Relaxed structures: Pnma GdScO3(001) on P31c Ge3N4(10-10)

1 cell of GdScO3(001) on 1 of Ge3N4(10-10), with [100] along [0001]; the film is strained by +3.8% and +3.4% in the plane and −2.6% along its normal. The learned potential PET-MAD placed the film on the substrate, for up to three pairs of terminations. DFT then relaxed up to 6 Å on each side of the interface, with the rest of the substrate held and the rest of the film rigid, and the same atoms of each slab alone.

The interface (14 Gd, 36 Ge, 48 N, 42 O and 14 Sc atoms), relaxed in r2SCAN+rVV10:
154
Lattice="5.9356 0 0 0 8.2073 0 0 0 53.76" pbc="T T F"
Ge 5.858 0.799 7.382
N 1.714 1.063 7.529
N 2.252 4.078 7.737
N 4.511 1.734 8.013
N 0.108 7.285 7.964
Ge 2.747 2.467 8.077
N 3.145 6.63 8.354
Ge 1.814 7.738 8.624
Ge 2.812 4.948 9.2
Ge 4.748 6.827 9.187
Ge 4.685 1.698 9.925
N 4.598 5.161 9.912
N 3.068 2.528 10.027
N 1.698 0.004 10.399
N 0.208 2.604 10.434
N 4.726 8.18 10.433
N 1.564 5.278 10.576
Ge 5.91 4.372 10.913
Ge 1.727 1.727 10.979
Ge 1.751 6.816 11.561
Ge 4.731 7.851 12.206
N 0.26 6.886 12.623
N 3.227 6.915 12.64
N 5.563 4.104 12.737
N 1.616 1.777 12.809
N 4.583 1.226 13.127
Ge 5.935 2.436 13.417
Ge 5.935 5.526 13.841
Ge 2.967 1.423 14.002
Ge 2.967 6.54 14.426
N 1.616 5.329 14.716
N 4.583 5.88 15.034
N 2.595 0 15.106
N 0.26 2.811 15.204
N 3.227 2.782 15.22
Ge 1.762 3.767 15.675
Ge 4.73 2.712 16.284
Ge 2.967 0.245 16.89
Ge 4.73 5.831 16.866
N 4.583 1.101 17.157
N 1.767 4.104 17.476
N 4.735 4.104 17.476
N 0.26 6.717 17.492
N 3.227 6.717 17.459
N 1.616 1.101 17.794
Ge 5.935 0.245 18.061
Ge 1.762 5.831 18.085
Ge 1.762 2.712 18.667
Ge 4.73 3.767 19.276
N 0.26 2.782 19.731
N 3.227 2.811 19.747
N 5.563 0 19.845
N 1.616 5.88 19.917
N 4.583 5.329 20.235
Ge 5.935 6.54 20.525
Ge 5.935 1.423 20.949
Ge 2.967 5.526 21.11
Ge 2.967 2.436 21.534
N 1.616 1.226 21.824
N 4.583 1.777 22.142
N 2.595 4.104 22.214
N 0.26 6.915 22.311
N 3.227 6.886 22.328
Ge 1.762 7.861 22.778
Ge 4.729 6.847 23.397
Ge 4.722 1.75 23.965
Ge 2.966 4.376 24.003
N 4.56 5.269 24.32
N 3.222 2.63 24.55
N 0.235 2.688 24.53
N 4.772 0.028 24.604
N 1.775 8.193 24.57
N 1.633 5.206 24.961
Ge 1.713 1.75 25.053
Ge 5.907 4.399 25.234
Ge 1.766 6.811 25.84
Ge 4.846 7.794 26.401
N 1.559 1.806 26.881
N 0.318 6.838 26.944
N 5.431 4.124 26.967
N 3.16 7.227 27.004
Ge 5.848 2.478 27.497
N 4.624 1.068 27.587
Ge 2.746 0.717 27.709
Sc 0.181 5.388 28.542
O 1.996 4.949 28.821
O 0.186 2.734 29.236
O 2.069 0.446 29.292
Gd 3.185 6.511 29.809
Sc 5.785 0.765 29.926
O 5.447 6.919 30.019
Gd 2.301 3.027 30.112
O 3.866 4.499 30.825
O 4.109 1.458 30.886
O 0.941 1.341 31.515
O 1.082 4.343 31.511
O 2.46 6.938 31.817
Gd 5.362 3.013 32.215
Sc 2.824 0.779 32.438
Sc 2.776 4.846 32.535
Gd 0.244 6.86 32.552
O 3.09 2.824 33.101
O 4.539 0.103 33.49
O 4.617 5.407 33.463
O 1.577 0.162 34.051
O 1.578 5.486 34.051
O 0.111 2.825 34.413
Gd 3.181 6.928 34.94
Sc 5.743 0.773 35.097
Sc 5.743 4.876 35.097
Gd 2.37 2.825 35.256
O 5.44 6.928 35.782
O 3.975 1.383 36.144
O 3.974 4.266 36.144
O 1.007 1.384 36.706
O 1.006 4.265 36.706
O 2.472 6.928 37.069
Gd 5.338 2.825 37.595
Sc 2.776 0.774 37.753
Sc 2.776 4.875 37.753
Gd 0.214 6.928 37.911
O 3.078 2.824 38.437
O 4.546 0.162 38.8
O 4.544 5.486 38.799
O 1.577 0.162 39.361
O 1.578 5.486 39.362
O 0.111 2.825 39.724
Gd 3.181 6.928 40.251
Sc 5.743 0.773 40.408
Sc 5.743 4.876 40.407
Gd 2.37 2.825 40.566
O 5.44 6.928 41.092
O 3.975 1.383 41.455
O 3.974 4.266 41.455
O 1.009 1.4 42.003
O 1.008 4.253 42.003
O 2.448 6.929 42.356
Gd 5.332 2.828 42.883
Sc 2.75 0.755 43.035
Sc 2.752 4.891 43.038
Gd 0.236 6.923 43.256
O 3.145 2.825 43.707
O 4.604 0.264 43.928
O 4.609 5.369 43.927
O 1.542 0.178 44.641
O 1.549 5.468 44.644
O 0.204 2.823 45.33
Sc 5.486 0.738 45.649
Gd 3.129 6.931 45.57
Gd 2.559 2.824 45.75
Sc 5.485 4.908 45.657
O 5.351 6.926 46.075
O 3.635 1.01 46.39
O 3.636 4.632 46.396

The strained slab of Pnma GdScO3(001) alone (14 Gd, 42 O and 14 Sc atoms), relaxed in r2SCAN+rVV10:
70
Lattice="5.9356 0 0 0 8.2073 0 0 0 30.72" pbc="T T F"
O 1.839 0.528 6.684
O 1.839 5.087 6.684
O 0.119 2.807 7.069
Gd 2.952 6.911 7.326
Sc 5.934 0.782 7.454
Gd 2.366 2.807 7.495
Sc 5.934 4.832 7.454
O 5.328 6.911 7.767
O 3.962 1.306 8.427
O 3.962 4.308 8.428
O 0.891 1.212 9.178
O 0.891 4.402 9.178
O 2.397 6.911 9.398
Gd 5.278 2.807 9.849
Sc 2.761 0.768 10.06
Sc 2.761 4.847 10.06
Gd 0.177 6.911 10.198
O 3.034 2.807 10.693
O 4.506 0.163 11.097
O 4.506 5.453 11.097
O 1.541 0.145 11.658
O 1.541 5.469 11.659
O 0.074 2.808 12.02
Gd 3.144 6.911 12.547
Sc 5.707 0.756 12.705
Sc 5.707 4.859 12.704
Gd 2.333 2.808 12.863
O 5.404 6.911 13.389
O 3.938 1.366 13.752
O 3.937 4.249 13.752
O 0.971 1.367 14.313
O 0.97 4.248 14.313
O 2.436 6.911 14.676
Gd 5.302 2.808 15.202
Sc 2.739 0.757 15.36
Sc 2.739 4.857 15.361
Gd 0.177 6.911 15.518
O 3.042 2.807 16.044
O 4.51 0.145 16.407
O 4.508 5.469 16.407
O 1.541 0.145 16.969
O 1.541 5.469 16.969
O 0.074 2.808 17.331
Gd 3.144 6.911 17.858
Sc 5.707 0.756 18.015
Sc 5.707 4.859 18.015
Gd 2.333 2.808 18.174
O 5.404 6.911 18.7
O 3.938 1.366 19.062
O 3.937 4.249 19.062
O 0.973 1.383 19.61
O 0.972 4.236 19.611
O 2.412 6.912 19.963
Gd 5.296 2.811 20.49
Sc 2.713 0.738 20.642
Sc 2.715 4.874 20.645
Gd 0.2 6.906 20.863
O 3.109 2.808 21.314
O 4.567 0.247 21.535
O 4.573 5.352 21.535
O 1.506 0.161 22.249
O 1.513 5.452 22.252
O 0.168 2.806 22.938
Gd 3.092 6.914 23.177
Sc 5.449 0.721 23.256
Sc 5.448 4.891 23.264
Gd 2.522 2.807 23.357
O 5.314 6.909 23.682
O 3.599 0.993 23.998
O 3.6 4.615 24.003
